Relaxed structures: amorphous Si45Ge16Te20Se19

A learned potential made each cell by melting and quenching, and DFT then relaxed it at 0 K.

A cell of the glass, with its volume free (16 Ge, 19 Se, 45 Si and 20 Te atoms), relaxed in r2SCAN+rVV10:
100
Lattice="14.0232 0 0 0 14.0232 0 0 0 14.0232" pbc="T T T"
Se 1.691 7.103 0.027
Si 13.797 8.048 0.905
Te 8.48 1.062 1.124
Te 3.71 4.242 1.385
Te 1.925 13.54 1.441
Ge 0.253 1.532 1.807
Ge 10.567 2.558 1.768
Si 3.135 6.719 1.795
Si 5.073 8.1 1.774
Te 0.384 10.276 1.895
Si 8.807 8.027 2
Ge 7.202 4.834 2.132
Si 10.413 6.363 2.133
Se 13.436 4.762 2.201
Se 9.837 10.003 2.353
Si 12.616 6.874 2.59
Se 4.622 10.121 2.816
Te 11.349 12.879 2.753
Si 9.475 4.386 2.884
Si 6.864 7.118 2.877
Si 12.183 1.19 3.101
Ge 2.058 2.737 3.171
Ge 5.375 3.63 3.37
Si 0.88 4.688 3.962
Si 2.417 6.488 4.008
Ge 3.947 1.284 4.319
Si 0.38 9.601 4.331
Ge 10.833 9.526 4.477
Si 12.722 8.01 4.606
Se 8.578 1.326 4.694
Ge 4.442 5.448 4.847
Si 11.811 11.645 4.923
Si 4.231 9.676 5.049
Ge 9.568 3.554 5.152
Te 6.178 7.401 5.287
Si 2.19 8.454 5.258
Te 3.266 12.111 5.555
Te 1.554 1.167 5.709
Se 13.943 11.43 5.671
Te 12.237 1.025 5.846
Si 13.721 4.57 5.943
Si 9.734 0.317 6.335
Te 8.964 9.847 6.282
Si 11.683 3.454 6.472
Si 13.255 6.78 6.533
Se 5.118 2.313 6.605
Si 10.249 12.012 6.645
Te 7.966 4.688 6.829
Si 4.909 10.868 6.921
Ge 3.721 4.331 6.951
Ge 1.419 3.388 7.144
Se 6.711 12.191 7.469
Se 11.178 6.611 7.576
Te 1.284 7.846 7.603
Se 9.047 0.861 8.42
Si 8.422 3.047 8.725
Si 4.876 1.485 8.762
Si 12.112 4.08 8.786
Te 4.067 9.769 9.044
Te 10.766 12.103 9.144
Se 3.838 5.448 9.157
Se 1.904 13.33 9.215
Si 5.627 13.309 9.181
Se 13.128 1.808 9.455
Se 7.211 6.753 9.542
Ge 1.147 3.286 9.629
Si 2.777 1.4 9.784
Ge 11.158 7.567 9.788
Si 6.405 2.826 9.893
Si 3.732 12.1 9.948
Si 10.079 4.009 10.04
Si 11.782 9.945 10.08
Te 0.244 10.405 10.186
Si 5.815 5.045 10.279
Si 9.23 6.178 10.545
Te 13.192 6.425 11.015
Te 7.233 13.297 11.117
Ge 12.896 0.734 11.663
Se 10.567 0.485 11.909
Si 6.5 1.548 11.86
Ge 13.893 12.448 11.855
Si 10.138 2.734 12.041
Si 2.835 1.283 12.141
Si 11.345 9.842 12.389
Te 3.693 11.572 12.442
Se 5.229 5.169 12.501
Te 8.873 10.306 12.669
Te 1.554 3.438 12.792
Si 8.798 6.25 12.823
Si 1.902 13.266 12.943
Si 12.31 7.733 13.082
Si 8.093 2.559 13.186
Se 4.768 1.379 13.372
Se 12.303 11.625 13.475
Si 13.511 2.262 13.564
Si 11.524 3.534 13.741
Si 7.243 4.701 13.655
Se 5.765 8.636 13.671
Si 8.044 8.233 13.8
Ge 10.906 5.895 13.873

A cell of the glass, with its volume free (16 Ge, 19 Se, 45 Si and 20 Te atoms), relaxed in r2SCAN+rVV10:
100
Lattice="13.8391 0 0 0 13.8391 0 0 0 13.8391" pbc="T T T"
Te 4.514 11.792 0.049
Si 6.949 12.111 0.072
Te 1.128 12.286 0.111
Se 3.73 1.528 0.287
Si 1.994 5.11 0.713
Si 0.404 7.009 0.697
Se 7.354 0.566 0.843
Se 7.007 4.783 0.782
Te 0.819 2.85 1.233
Te 11.649 0.861 1.278
Ge 12.555 12.147 1.267
Te 12.138 5.962 1.528
Se 5.392 8.313 1.492
Te 8.344 10.769 1.635
Ge 1.429 8.538 2.339
Si 4.487 2.067 2.429
Si 5.509 4.275 2.493
Ge 2.151 12.665 2.54
Ge 3.435 5.456 2.608
Si 4.611 11.993 2.608
Si 6.104 10.135 2.702
Si 5.914 0.23 2.822
Si 3.651 7.768 2.884
Ge 0.013 4.906 3.243
Si 2.278 2.392 3.35
Te 9.975 3.349 3.472
Si 1.1 10.646 3.511
Te 9.513 7.269 3.55
Si 11.198 1.118 3.722
Te 12.388 10.439 3.902
Se 0.624 7.238 4.253
Se 1.141 0.681 4.422
Si 7.459 0.76 4.615
Si 2.592 4.347 4.607
Si 6.505 4.881 4.569
Te 9.597 13.26 4.649
Si 6.201 9.18 4.804
Si 7.434 7.121 4.994
Si 8.031 3.103 5.083
Si 3.997 8.421 5.101
Si 12.595 4.794 5.347
Si 12.902 1.147 5.439
Si 11.111 6.647 5.441
Si 12.754 8.384 5.421
Ge 2.17 9.921 5.579
Si 4.596 4.663 5.943
Te 4.112 13.357 6.105
Ge 0.991 4.961 6.329
Ge 6.641 13.111 6.322
Si 6.916 10.696 6.458
Si 12.432 2.971 6.802
Si 4.064 6.806 6.85
Se 12.945 13.06 6.792
Si 0.61 8.73 6.972
Ge 8.895 3.753 7.249
Si 3.262 11.224 7.224
Si 9.799 6.042 7.296
Si 7.967 7.53 7.306
Te 9.128 9.812 7.277
Se 4.908 3.054 7.579
Si 1.81 6.792 7.579
Se 2 1.421 7.963
Si 0.611 3.239 7.961
Ge 10.642 2.33 8.242
Ge 5.302 10.249 8.174
Se 8.016 13.475 8.289
Ge 5.702 7.754 8.382
Si 0.487 13.686 8.619
Se 11.65 6.2 8.667
Ge 6.96 3.51 8.767
Te 13.49 10.112 8.861
Si 1.681 11.623 8.947
Ge 10.951 0.028 9.416
Si 7.543 1.385 9.701
Se 1.196 6.526 9.762
Ge 11.185 4.198 9.883
Si 0.953 4.275 10.047
Se 4.171 13.588 10.096
Si 4.987 11.428 10.262
Se 13.176 0.614 10.398
Se 10.491 9.046 10.494
Si 5.792 6.936 10.671
Si 6.788 4.794 10.825
Se 2.842 3.276 10.909
Te 2.772 10.361 10.91
Si 6.068 0.398 11.147
Te 9.44 1.373 11.404
Te 7.433 12.031 11.386
Te 9.202 5.138 11.638
Te 12.957 4.106 11.801
Si 9.192 7.733 11.787
Se 3.888 6.997 11.926
Se 7.036 8.401 11.949
Te 0.03 8.398 12.453
Si 11.529 9.326 12.552
Ge 3.568 4.73 12.693
Si 5.862 3.902 12.839
Te 11.224 11.776 12.793
Si 5.795 1.564 13.168
Se 10.113 8.034 13.829

A cell of the glass, with its volume free (16 Ge, 19 Se, 45 Si and 20 Te atoms), relaxed in r2SCAN+rVV10:
100
Lattice="14.0873 0 0 0 14.0873 0 0 0 14.0873" pbc="T T T"
Si 7.321 12.638 0.041
Te 8.031 8.794 0.129
Si 12.415 3.403 0.171
Se 3.827 0.204 0.31
Se 11.444 10.764 0.423
Si 5.028 12.297 0.383
Te 7.354 2.378 0.573
Se 14.021 1.875 0.901
Ge 7.661 5.389 0.937
Si 3.137 6.379 0.884
Si 10.778 0.181 1.371
Si 5.205 1.295 1.771
Si 10.366 12.087 1.946
Ge 10.833 3.56 2.125
Ge 6.267 9.031 2.112
Se 8.073 12.124 2.147
Si 9.251 1.72 2.24
Si 4.419 3.452 2.294
Te 11.231 7.482 2.271
Si 4.867 7.059 2.394
Si 4.803 10.941 2.36
Si 12.658 0.964 2.542
Si 9.593 5.565 2.495
Te 1.307 6.187 2.628
Te 2.512 9.975 2.657
Si 6.086 5.069 2.787
Ge 5.76 0.184 3.779
Se 12.018 2.626 3.998
Ge 3.143 7.633 3.969
Ge 7.801 9.481 4.03
Te 13.499 13.119 3.952
Ge 8.091 0.949 4.224
Te 2.764 3.321 4.157
Si 9.896 8.343 4.204
Ge 11.049 12.114 4.25
Si 5.423 11.993 4.419
Si 6.873 4.83 5.018
Te 9.335 5.854 5.088
Ge 4.159 1.387 5.241
Si 7.582 11.458 5.442
Te 6.06 8.128 5.456
Ge 9.236 13.289 5.546
Te 11.419 9.838 5.59
Ge 7.609 2.687 5.815
Te 1.481 10.554 6.221
Si 3.909 11.461 6.208
Ge 3.19 6.405 6.271
Se 2.267 0.446 6.4
Si 5.4 5.332 6.81
Si 5.693 1.909 6.978
Si 5.105 9.74 7.194
Ge 0.537 7.062 7.431
Te 9.502 2.961 7.479
Ge 10.267 0.366 7.608
Si 7.151 10.738 7.67
Si 3.618 13.235 7.71
Se 4.468 3.535 7.968
Te 13.187 13.237 7.953
Se 1.309 4.83 8.139
Si 3.877 7.933 8.065
Se 7.012 5.888 8.415
Te 12.098 6.661 8.428
Si 0.858 11.485 8.54
Si 5.562 0.148 8.571
Se 8.48 9.166 8.716
Se 12.517 2.804 8.845
Se 11.526 10.368 9.329
Si 7.004 12.461 9.251
Si 13.468 4.834 9.365
Si 5.443 7.111 9.541
Se 2.649 12.435 9.603
Si 8.97 13.686 9.617
Te 1.953 8.357 9.683
Si 13.608 10.575 10.313
Si 6.926 8.738 10.407
Si 12.71 13.649 10.435
Te 5.291 1.393 10.77
Ge 7.895 1.302 10.946
Si 12.994 1.853 10.851
Se 4.426 5.56 10.968
Si 6.428 10.943 11.068
Te 9.284 3.559 11.33
Si 11.188 9.171 11.295
Si 10.608 13.025 11.27
Si 2.35 6.43 11.393
Te 1.274 2.455 11.517
Si 0.449 4.859 11.515
Se 10.2 7.163 11.611
Se 13.407 8.818 11.823
Se 13.975 12.33 11.806
Ge 7.757 7.075 12.038
Si 11.314 2.456 12.415
Te 4.316 10.885 12.503
Si 10.352 11.018 12.471
Si 8.038 10.911 12.774
Si 8.213 0.491 13.149
Si 10.521 0.405 13.157
Se 2.405 7.754 13.291
Se 13.468 5.363 13.577
Te 3.684 4.08 14.059

A cell of the glass, with its volume free (16 Ge, 19 Se, 45 Si and 20 Te atoms), relaxed in r2SCAN+rVV10:
100
Lattice="13.9022 0 0 0 13.9022 0 0 0 13.9022" pbc="T T T"
Se 5.454 8.02 0.024
Te 1.229 12.031 0.165
Si 7.813 1.686 0.277
Se 11.331 6.687 0.313
Si 3.987 3.34 0.492
Se 9.235 10.264 0.492
Ge 2.46 9.654 0.789
Te 0.214 1.263 0.881
Si 7.34 11.492 1.064
Se 8.696 3.318 1.645
Si 2.556 1.876 1.712
Si 12.696 3.179 1.699
Si 7.772 13.721 1.665
Si 3.834 13.785 1.804
Te 5.114 4.983 1.919
Te 10.396 13.509 1.901
Se 13.018 9.571 2.084
Si 0.666 6.196 2.231
Si 12.478 7.313 2.196
Si 2.953 11.614 2.18
Si 10.593 2.164 2.301
Te 8.64 7.237 2.87
Te 6.044 10.372 2.927
Te 5.863 0.659 3.192
Si 0.165 4.197 3.337
Te 2.299 7.542 3.569
Si 0.571 9.421 3.85
Te 2.296 2.971 3.961
Si 10.904 7.21 3.964
Se 1.666 11.434 4.131
Ge 8.054 9.357 4.276
Se 10 10.785 4.397
Si 10.344 2.033 4.686
Se 9.237 4.107 4.902
Te 0.16 0.525 5.293
Se 8.77 0.456 5.253
Si 11.068 9.028 5.42
Si 13.118 4.254 5.482
Te 5.566 4.893 5.552
Ge 11.111 5.55 5.691
Se 13.357 9.028 5.854
Si 12.312 2.143 5.973
Te 5.304 12.333 6.249
Si 7.629 8.697 6.559
Te 4.087 8.756 6.62
Si 7.657 3.859 6.687
Si 5.937 7.051 6.849
Te 1.244 4.777 6.884
Te 13.009 12.394 6.949
Si 7.882 1.517 7.118
Si 9.843 8.487 7.388
Si 6.036 10.238 7.465
Te 3.863 1.838 7.625
Si 10.255 6.246 7.823
Si 5.922 0.266 7.854
Te 8.911 11.708 7.95
Ge 11.844 2.066 8.344
Ge 8.443 4.878 8.701
Si 13.239 0.04 8.91
Ge 9.528 1.523 8.89
Ge 1.512 1.217 9.121
Si 0.934 3.569 9.113
Ge 6.372 6.207 9.109
Ge 4.8 3.93 9.217
Se 2.6 6.711 9.199
Se 12.471 10.364 9.21
Te 12.27 6.424 9.317
Ge 9.958 9.717 9.515
Si 12.62 3.931 9.692
Si 9.918 13.187 9.652
Si 6.07 10.116 9.804
Se 5.704 13.885 10.123
Se 7.367 8.298 10.214
Te 2.349 11.789 10.164
Si 12.054 12.349 10.217
Ge 2.693 4.56 10.383
Si 8.57 3.025 10.545
Ge 3.946 9.873 10.911
Ge 6.167 3.034 11.058
Si 2.986 7.751 11.132
Si 6.75 12.005 11.088
Se 1.746 1.348 11.547
Ge 8.76 13.072 11.696
Si 11.673 3.659 11.842
Se 9.657 4.694 11.83
Se 6.301 5.437 11.774
Si 2.619 13.219 12.218
Si 9.04 1.465 12.252
Se 11.365 1.433 12.425
Te 0.76 7.939 12.421
Se 12.185 11.678 12.47
Si 4.391 6.525 12.568
Si 2.893 4.778 12.892
Ge 5.602 1.99 13.239
Si 5.816 11.751 13.216
Si 4.353 9.973 13.257
Si 10.13 12.072 13.327
Si 4.576 13.697 13.457
Ge 12.716 4.738 13.737
Si 0.987 5.8 13.803

A cell of the glass, with its volume free (16 Ge, 19 Se, 45 Si and 20 Te atoms), relaxed in r2SCAN+rVV10:
100
Lattice="13.9123 0 0 0 13.9123 0 0 0 13.9123" pbc="T T T"
Ge 11.978 4.043 0.229
Ge 12.429 9.415 0.278
Se 5.122 9.817 0.644
Si 13.337 2.112 0.737
Si 13.343 11.561 0.75
Se 13.682 5.634 0.87
Te 8.603 8.183 1.115
Ge 1.753 11.256 1.077
Se 2.491 13.529 1.345
Se 3.086 6.673 1.559
Si 12.571 7.497 1.697
Se 10.583 13.507 1.724
Si 4.47 4.798 1.881
Te 10.105 4.284 2.024
Si 10.383 6.776 2.322
Si 3.997 8.724 2.327
Se 3.266 2.955 2.603
Si 12.658 12.938 2.561
Si 1.96 9.783 3.016
Te 13.606 1.371 3.123
Ge 0.306 8.027 3.338
Ge 1.377 5.77 3.392
Te 6.278 4.847 3.643
Se 10.822 10.153 3.603
Te 6.026 8.58 3.771
Te 4.967 12.965 4.262
Si 4.575 3.17 4.493
Si 12.197 11.636 4.459
Te 9.29 7.134 4.727
Se 7.954 1.368 4.9
Te 12.59 4.7 4.859
Te 2.311 13.336 5.064
Si 2.003 10.806 5.18
Si 5.813 1.285 5.271
Si 2.823 6.463 5.343
Si 13.335 8.305 5.525
Te 7.992 11.052 5.556
Se 11.347 13.489 5.578
Si 11.516 6.836 5.814
Si 4.569 7.943 5.762
Si 13.684 10.568 6.01
Si 3.49 4.397 6.181
Si 3.823 10.026 6.45
Si 5.616 11.563 6.366
Ge 8.034 3.803 6.508
Si 1.047 7.072 6.704
Si 0.115 4.942 6.939
Se 1.7 3.258 7.11
Si 8.165 7.529 7.325
Se 5.189 1.175 7.565
Si 5.87 7.159 7.557
Si 11.201 12.587 7.645
Te 5.508 4.626 7.836
Si 9.058 11.428 7.853
Ge 7.887 1.677 8.146
Si 11.123 6.408 8.103
Si 13.164 11.307 8.246
Si 5.476 12.877 8.346
Se 8.981 5.589 8.525
Se 12.546 4.669 8.69
Te 11.024 0.989 8.771
Si 8.701 9.276 8.816
Ge 3.386 9.761 8.795
Te 1.252 8.216 8.945
Te 1.184 13.044 9.006
Ge 7.868 13.183 9.056
Si 4.999 8.164 9.512
Ge 10.788 8.341 9.583
Si 3.606 12.008 9.655
Si 12.383 10.089 10.149
Se 7.579 2.751 10.354
Te 6.862 9.488 10.614
Si 9.798 13.683 10.603
Te 3.827 2.084 10.668
Se 2.236 5.387 10.993
Te 13.875 2.223 11.071
Si 11.015 11.729 11.286
Ge 3.741 7.231 11.415
Te 13.051 6.652 11.556
Ge 2.288 9.288 11.628
Ge 0.518 13.614 11.557
Si 6.079 1.705 11.71
Ge 11.067 3.962 11.715
Si 10.604 7.324 11.757
Ge 13.733 9.108 12.074
Ge 3.949 12.467 12.053
Se 9.235 5.59 12.223
Te 6.433 13.179 12.337
Si 3.008 3.788 12.399
Se 9.262 10.913 12.528
Te 9.759 1.542 12.575
Se 5.695 6.4 12.616
Si 12.601 12.647 12.712
Si 2.429 0.165 13.01
Si 1.352 2.281 13.216
Si 10.249 9.023 13.362
Si 3.311 10.519 13.35
Si 4.942 4.482 13.541
Se 6.369 2.729 13.741
Si 11.724 0.539 13.873

A cell of the glass, with its volume free (16 Ge, 19 Se, 45 Si and 20 Te atoms), relaxed in r2SCAN+rVV10:
100
Lattice="13.9072 0 0 0 13.9072 0 0 0 13.9072" pbc="T T T"
Te 10.505 13.674 0.102
Si 1.045 4.578 0.484
Te 2.965 9.63 0.5
Se 6.737 10.488 0.584
Si 11.396 11.31 0.621
Te 1.289 12.657 0.739
Se 11.22 4.9 0.754
Si 0.777 8.422 0.782
Si 4.983 2.037 1.074
Si 0.865 2.336 1.177
Si 10.045 9.444 1.23
Si 5.474 5.898 1.315
Si 7.777 6.592 1.509
Si 7.833 8.939 1.886
Te 1.383 6.384 2.213
Ge 13.063 12.022 2.227
Ge 2.934 1.949 2.434
Si 13.472 9.627 2.468
Te 6.971 2.281 2.638
Te 12.722 2.341 2.647
Se 11.516 8.44 2.681
Ge 11.41 0.041 2.837
Se 9.108 6.043 3.336
Se 6.738 12.251 3.266
Ge 4.763 5.605 3.66
Se 3.102 11.639 3.666
Te 4.316 8.215 3.81
Si 2.791 0.037 4.008
Si 6.76 8.761 3.977
Si 3.131 3.798 4.158
Se 0.499 8.858 4.435
Ge 6.694 0.419 4.495
Se 0.719 0.423 4.928
Si 6.812 10.798 5.047
Te 0.963 4.675 5.109
Si 7.886 7.034 5.067
Si 1.654 10.642 5.183
Te 9.91 2.275 5.437
Si 4.525 0.437 5.499
Te 6.329 5.235 5.771
Ge 8.788 13.763 5.754
Te 9.167 10.73 6.067
Te 11.586 7.176 6.268
Si 0.691 12.475 6.267
Te 4.102 2.736 6.365
Si 5.062 10.789 6.66
Ge 9.255 8.147 6.812
Si 2.966 9.663 6.897
Se 12.464 12.388 7.117
Ge 1.377 2.57 7.321
Se 3.304 7.437 7.302
Si 4.386 12.933 7.344
Ge 1.217 6.167 7.485
Te 12.493 3.797 7.644
Si 9.432 2.357 7.886
Si 2.173 12.643 8.033
Se 8.486 4.418 8.241
Te 6.204 9.444 8.449
Te 8.116 0.188 8.481
Ge 13.03 7.549 8.515
Si 12.821 0.01 8.831
Se 2.123 10.521 8.892
Ge 1.239 0.645 9.032
Si 11.458 1.913 8.962
Se 2.406 4.284 8.954
Ge 9.119 7.868 9.396
Ge 5.547 13.47 9.364
Si 12.122 5.462 9.538
Se 11.262 9.11 9.73
Si 9.709 5.532 9.854
Si 6.289 11.305 10.157
Se 5.714 2.716 10.301
Se 5.239 6.288 10.627
Se 12.295 12.7 10.709
Te 1.498 7.669 10.906
Si 1.528 3.608 10.999
Te 8.58 11.459 11.137
Si 4.499 0.969 11.193
Ge 2.005 1.257 11.264
Si 11.588 2.372 11.259
Si 13.091 4.182 11.26
Ge 8.144 8.91 11.549
Se 4.669 10.575 11.62
Si 6.152 4.471 11.733
Si 8.55 4.773 11.765
Si 11.837 8.674 11.963
Te 9.183 2.368 12.094
Si 3.466 6.611 12.11
Si 12.4 0.446 12.328
Si 2.769 4.536 12.814
Si 13.681 7.436 12.758
Si 6.04 9.135 12.782
Se 12.786 10.555 12.889
Si 9.866 8.266 13.098
Si 0.65 0.778 13.286
Si 13.023 5.26 13.291
Te 5.293 0.035 13.423
Ge 9.343 6.026 13.648
Si 4.934 4.07 13.757
Si 4.51 7.686 13.877
